Relaxed structures: Pnma TiSi(001) on I41/a CaWO4(112)

2 cells of TiSi(001) on 1 of CaWO4(112), with [100] along [11-1]; the film is strained by +3.6% and +1.8% in the plane and −1.1% along its normal. The learned potential PET-MAD placed the film on the substrate, for up to three pairs of terminations. DFT then relaxed up to 6 Å on each side of the interface, with the rest of the substrate held and the rest of the film rigid, and the same atoms of each slab alone.

The interface (12 Ca, 48 O, 20 Si, 20 Ti and 12 W atoms), relaxed in r2SCAN+rVV10:
112
Lattice="6.732 0 0 0 7.3846 0 0 0 44.8" pbc="T T F"
O 0.196 5.688 7.034
O 3.907 5.942 7.957
O 1.712 0.399 8.165
O 4.315 1.527 8.342
W 3.347 0.044 8.738
W 0.002 5.483 8.72
Ca 6.627 1.698 8.907
Ca 3.489 3.776 8.865
O 5.79 3.942 8.912
O 1.61 5.08 9.43
O 6.029 6.965 9.525
O 2.004 2.258 10.1
O 3.331 7.13 10.526
O 5.972 2.203 11.08
O 3.791 4.058 11.168
O 6.373 5.136 11.603
W 2.013 1.849 11.842
Ca 2.003 5.554 11.825
Ca 5.35 7.351 11.843
W 5.383 3.684 11.888
O 1.012 0.387 12.087
O 3.624 1.552 12.559
O 1.362 3.298 12.663
O 4.035 5.851 13.2
O 5.352 3.38 13.642
O 1.303 5.915 14.167
O 5.765 0.312 14.273
O 1.646 1.469 14.69
W 0.657 0 14.965
Ca 4.023 1.846 14.965
Ca 0.657 3.692 14.965
W 4.023 5.538 14.965
O 3.034 4.069 15.24
O 5.646 5.226 15.657
O 3.376 7.008 15.762
O 6.06 2.158 16.287
O 0.645 7.072 16.73
O 3.328 2.223 17.255
O 1.058 4.004 17.36
O 3.671 5.162 17.777
Ca 2.682 0 18.052
W 6.048 1.846 18.052
W 2.682 3.692 18.052
Ca 6.048 5.538 18.052
O 5.059 0.377 18.328
O 0.939 1.534 18.744
O 5.401 3.315 18.85
O 1.353 5.851 19.375
O 2.67 3.38 19.817
O 3.127 0.339 20.447
O 5.417 5.927 20.355
O 5.706 1.492 20.905
W 4.738 0.008 21.141
Ca 4.689 3.679 21.146
W 1.305 5.558 21.133
Ca 1.38 1.873 21.173
O 0.36 4.062 21.453
O 2.95 5.251 21.745
O 0.736 7.066 21.923
O 3.3 2.171 22.567
O 4.726 7.053 22.894
O 5.151 4.214 23.426
O 0.806 2.224 23.482
O 0.98 5.283 23.885
Ca 3.322 5.552 24.048
W 0.024 3.754 24.092
Ca 0.106 0.102 24.183
W 3.45 1.895 24.356
O 5.202 1.74 24.487
O 2.56 0.306 24.803
O 2.755 3.512 24.94
O 6.607 3.664 25.828
Ti 2.855 0.088 26.871
Ti 2.92 3.627 26.913
Si 4.558 5.615 26.942
Si 4.599 1.815 27.088
Si 1.298 5.588 27.821
Si 1.231 1.832 27.875
Ti 6.084 3.737 27.861
Ti 6.032 7.364 28.062
Si 1.743 3.723 29.339
Si 1.75 0.011 29.373
Ti 3.557 1.867 29.4
Ti 3.601 5.565 29.355
Si 5.15 3.716 30.344
Si 5.135 0.024 30.401
Ti 0.255 1.867 30.434
Ti 0.256 5.561 30.422
Ti 2.727 0.021 31.755
Si 4.586 1.87 31.825
Ti 2.731 3.717 31.755
Si 4.586 5.562 31.825
Si 1.22 1.869 32.849
Si 1.22 5.562 32.849
Ti 6.092 0.031 32.928
Ti 6.092 3.723 32.928
Ti 3.645 1.871 34.219
Ti 3.645 5.563 34.219
Si 1.791 0.025 34.269
Si 1.791 3.717 34.269
Si 5.14 0.027 35.312
Ti 0.264 1.869 35.347
Si 5.14 3.719 35.312
Ti 0.264 5.562 35.347
Ti 2.675 0.026 36.647
Ti 2.675 3.718 36.647
Si 4.582 1.874 36.841
Si 4.582 5.566 36.841
Ti 6.318 0.029 37.651
Ti 6.318 3.722 37.651
Si 1.287 1.875 37.75
Si 1.287 5.567 37.75

The slab of I41/a CaWO4(112) alone (12 Ca, 48 O and 12 W atoms), relaxed in r2SCAN+rVV10:
72
Lattice="6.732 0 0 0 7.3846 0 0 0 32" pbc="T T F"
O 0.196 5.688 6.526
O 3.907 5.942 7.449
O 1.712 0.399 7.657
O 4.315 1.527 7.835
W 3.347 0.044 8.23
W 0.002 5.483 8.212
Ca 6.627 1.698 8.399
Ca 3.489 3.776 8.357
O 5.79 3.942 8.404
O 1.61 5.08 8.922
O 6.029 6.965 9.018
O 2.004 2.258 9.592
O 3.331 7.13 10.018
O 5.972 2.203 10.572
O 3.791 4.058 10.661
O 6.373 5.136 11.095
W 2.013 1.849 11.335
Ca 2.003 5.554 11.318
Ca 5.35 7.351 11.335
W 5.383 3.684 11.38
O 1.012 0.387 11.579
O 3.624 1.552 12.051
O 1.362 3.298 12.155
O 4.035 5.851 12.692
O 5.352 3.38 13.134
O 1.303 5.915 13.66
O 5.765 0.312 13.765
O 1.646 1.469 14.182
W 0.657 0 14.457
Ca 4.023 1.846 14.457
Ca 0.657 3.692 14.457
W 4.023 5.538 14.457
O 3.034 4.069 14.732
O 5.646 5.226 15.149
O 3.376 7.008 15.254
O 6.06 2.158 15.78
O 0.645 7.072 16.222
O 3.328 2.223 16.747
O 1.058 4.004 16.852
O 3.671 5.162 17.269
Ca 2.682 0 17.544
W 6.048 1.846 17.544
W 2.682 3.692 17.544
Ca 6.048 5.538 17.544
O 5.059 0.377 17.82
O 0.939 1.534 18.236
O 5.401 3.315 18.342
O 1.353 5.851 18.867
O 2.67 3.38 19.309
O 5.357 5.932 19.848
O 3.077 0.284 19.949
O 5.692 1.459 20.401
W 1.321 5.55 20.624
Ca 1.357 1.877 20.656
Ca 4.703 3.679 20.67
W 4.694 7.381 20.662
O 0.336 4.093 20.922
O 2.925 5.19 21.332
O 0.721 7.035 21.424
O 3.389 2.096 21.964
O 4.699 6.987 22.411
O 0.685 2.249 22.97
O 5.101 4.148 23.06
Ca 0.089 0.141 23.607
O 0.934 5.281 23.555
Ca 3.231 5.452 23.64
W 3.38 1.797 23.75
W 6.715 3.744 23.759
O 2.406 0.323 24.156
O 5.016 1.464 24.332
O 2.8 3.273 24.537
O 6.519 3.574 25.449

The strained slab of Pnma TiSi(001) alone (20 Si and 20 Ti atoms), relaxed in r2SCAN+rVV10:
40
Lattice="6.732 0 0 0 7.3846 0 0 0 24" pbc="T T F"
Si 4.703 1.864 6.576
Si 4.702 5.556 6.576
Ti 3.018 0.018 6.679
Ti 3.017 3.71 6.679
Si 1.309 1.863 7.468
Si 1.309 5.556 7.468
Ti 6.094 0.018 7.7
Ti 6.094 3.71 7.7
Si 1.807 0.017 9.028
Ti 3.65 1.862 8.985
Si 1.807 3.709 9.028
Ti 3.65 5.555 8.985
Si 5.191 0.017 10.058
Ti 0.307 1.863 10.08
Si 5.191 3.709 10.058
Ti 0.307 5.555 10.08
Ti 2.778 0.016 11.424
Ti 2.778 3.709 11.424
Si 4.623 1.862 11.487
Si 4.623 5.555 11.487
Si 1.257 1.862 12.511
Si 1.257 5.554 12.511
Ti 6.129 0.024 12.59
Ti 6.129 3.716 12.59
Si 1.829 0.018 13.931
Ti 3.683 1.864 13.881
Si 1.829 3.71 13.931
Ti 3.683 5.556 13.881
Si 5.178 0.019 14.974
Ti 0.301 1.862 15.009
Si 5.178 3.712 14.974
Ti 0.301 5.554 15.009
Ti 2.712 0.019 16.309
Ti 2.712 3.711 16.309
Si 4.619 1.867 16.503
Si 4.619 5.559 16.503
Ti 6.356 0.022 17.313
Ti 6.356 3.714 17.313
Si 1.324 1.868 17.412
Si 1.324 5.56 17.412
